Relaxed surfaces of CsScO2 (I-42d)

Miller indices refer to the conventional cell with roughly a = 6.2 Å, c = 8.3 Å. A slab's termination, or an adsorbate's site, needn't be the most stable one. Unless it was free, the lattice is the bulk crystal's, which may come from another functional.

A (101) slab (6 Cs, 12 O and 6 Sc atoms), relaxed in r2SCAN+rVV10 with the first 8 atoms held:
24
Lattice="6.1331 0 0 3.0665 5.2968 0 0 0 30.1319" pbc="T T F"
Sc 3.067 5.268 13.191
O 4.6 1.211 13.308
O 2.444 3.5 13.816
O 1.533 0.491 14.323
Sc 3.067 1.731 14.441
Cs 6.133 3.492 15.691
O 3.689 1.724 16.316
Cs 3.067 5.253 16.941
Sc 6.096 3.687 8.351
O 4.67 4.93 8.358
O 5.676 2.04 9.202
O 7.636 4.343 9.242
Sc 6.19 0.146 9.47
Cs 3.027 1.863 10.513
O 3.703 5.199 11.316
Cs 6.124 3.562 12.008
Sc 3.028 1.755 18.194
O 7.624 2.992 18.273
O 2.427 0.028 18.944
O 4.503 2.307 19.394
Sc 6.121 3.5 19.512
Cs 9.05 5.218 20.559
O 6.861 3.49 21.277
Cs 2.889 1.64 21.776

A (101) slab (12 Cs, 24 O and 12 Sc atoms), relaxed in r2SCAN+rVV10:
48
Lattice="6.1331 0 0 0 10.5936 0 0 0 31.3821" pbc="T T F"
O 3.589 5.424 8.476
Cs 0.047 4.262 8.647
Cs 3.083 8.149 8.59
Sc 0.015 10.553 10.076
O 5.006 1.462 10.345
Sc 3.089 5.198 10.274
O 1.887 0.174 10.371
O 1.627 6.54 10.602
O 5.435 8.853 10.586
O 2.405 3.399 10.864
Sc 3.124 1.612 11.064
O 4.687 5.729 11.378
Sc 6.082 7.104 11.417
Cs 6.087 3.426 12.496
Cs 3.013 8.78 12.552
O 3.283 1.219 12.982
O 0.365 7.431 13.316
Cs 6.052 10.497 13.822
Cs 2.984 5.336 13.852
Sc 2.987 1.615 14.896
O 1.648 3.051 15.15
Sc 6.117 7.084 15.224
O 4.745 2.071 15.674
O 5.504 5.246 15.691
O 4.745 8.421 15.708
O 2.288 10.542 15.691
Sc 6.117 3.407 16.158
O 1.648 7.44 16.232
Sc 2.987 8.877 16.486
Cs 2.984 5.155 17.53
Cs 6.052 10.587 17.56
O 0.365 3.061 18.066
O 3.283 9.272 18.4
Cs 3.013 1.712 18.83
Cs 6.087 7.066 18.887
Sc 6.082 3.388 19.965
O 4.687 4.762 20.004
Sc 3.124 8.88 20.318
O 2.405 7.093 20.518
O 5.435 1.639 20.796
O 1.627 3.951 20.78
O 5.006 9.03 21.038
O 1.887 10.318 21.011
Sc 3.089 5.293 21.108
Sc 0.015 10.531 21.306
Cs 0.047 6.229 22.735
Cs 3.083 2.342 22.792
O 3.589 5.068 22.906

A (100) slab (8 Cs, 16 O and 8 Sc atoms), relaxed in r2SCAN+rVV10 with the first 14 atoms held:
32
Lattice="6.1331 0 0 0 8.6377 0 0 0 28.6461" pbc="T T F"
O 1.533 1.08 12.167
Sc 3.067 0 12.79
Sc 0 2.159 12.79
Cs 3.067 4.319 12.79
Cs 0 6.478 12.79
O 4.6 1.08 13.412
O 0.622 3.239 14.323
O 2.444 7.558 14.323
O 4.6 5.399 15.234
Cs 0 0 15.856
Cs 3.067 2.159 15.856
Sc 0 4.319 15.856
Sc 3.067 6.478 15.856
O 1.533 5.399 16.479
Cs 5.997 7.875 8.153
O 2.699 8.086 8.557
O 4.511 5.404 9.013
Cs 2.953 1.879 9.747
Sc 3.026 6.617 9.701
Sc 5.94 4.462 9.794
O 1.361 5.509 10.042
O 5.499 3.293 11.252
O 3.656 7.333 11.437
O 5.543 3.014 17.209
O 3.701 7.612 17.394
O 1.705 1.19 18.604
Sc 3.26 0.143 18.853
Sc 0.041 2.298 18.946
Cs 0.114 6.198 18.899
O 4.689 1.085 19.633
O 0.367 3.767 20.089
Cs 3.203 3.556 20.493

A (301) slab (12 Cs, 24 O and 12 Sc atoms), relaxed in r2SCAN+rVV10 with the first 19 atoms held:
48
Lattice="6.1331 0 0 3.0665 13.3145 0 0 0 29.311" pbc="T T F"
Sc 3.067 4.892 12.417
O 1.533 3.698 12.774
Cs 6.133 6.993 12.915
O 5.511 1.386 13.163
Cs 3.067 9.094 13.412
O 4.6 12.39 13.553
Sc 6.133 11.196 13.91
O 3.689 5.589 14.158
Sc 3.067 13.297 14.407
O 7.666 12.103 14.764
Cs 3.067 2.084 14.904
O 5.511 9.792 15.153
Cs 6.133 4.185 15.402
O 7.666 7.481 15.542
Sc 3.067 6.287 15.899
O 0.622 0.68 16.148
Sc 6.133 8.388 16.396
O 4.6 7.194 16.753
Cs 3.067 10.489 16.894
Cs 6.145 6.729 7.804
O 3.416 6.592 8.411
Cs 2.941 3.934 9.035
O 7.379 8.722 9.48
Sc 2.946 7.679 9.884
O 0.613 1.732 10.359
Sc 6.12 9.697 10.484
O 4.365 8.996 10.565
Cs 3.125 12.246 10.977
Cs 3.106 0.997 11.41
O 2.492 6.486 11.394
O 4.476 3.858 11.511
Sc 6.134 2.763 11.846
O 6.748 10.561 12.089
O 2.481 4.788 17.127
O 4.634 2.538 17.654
Cs 6.084 12.476 17.685
Sc 6.172 1.285 17.903
O 6.718 9.302 18.024
Sc 3.018 3.35 18.258
O 1.596 2.201 18.712
Cs 6.118 5.888 18.906
O 8.741 12.991 18.914
Sc 6.191 9.577 19.921
O 4.485 10.663 19.906
Sc 2.992 11.74 20.331
O 5.945 7.872 20.702
O 7.703 10.608 20.794
Cs 3.066 8.081 21.213
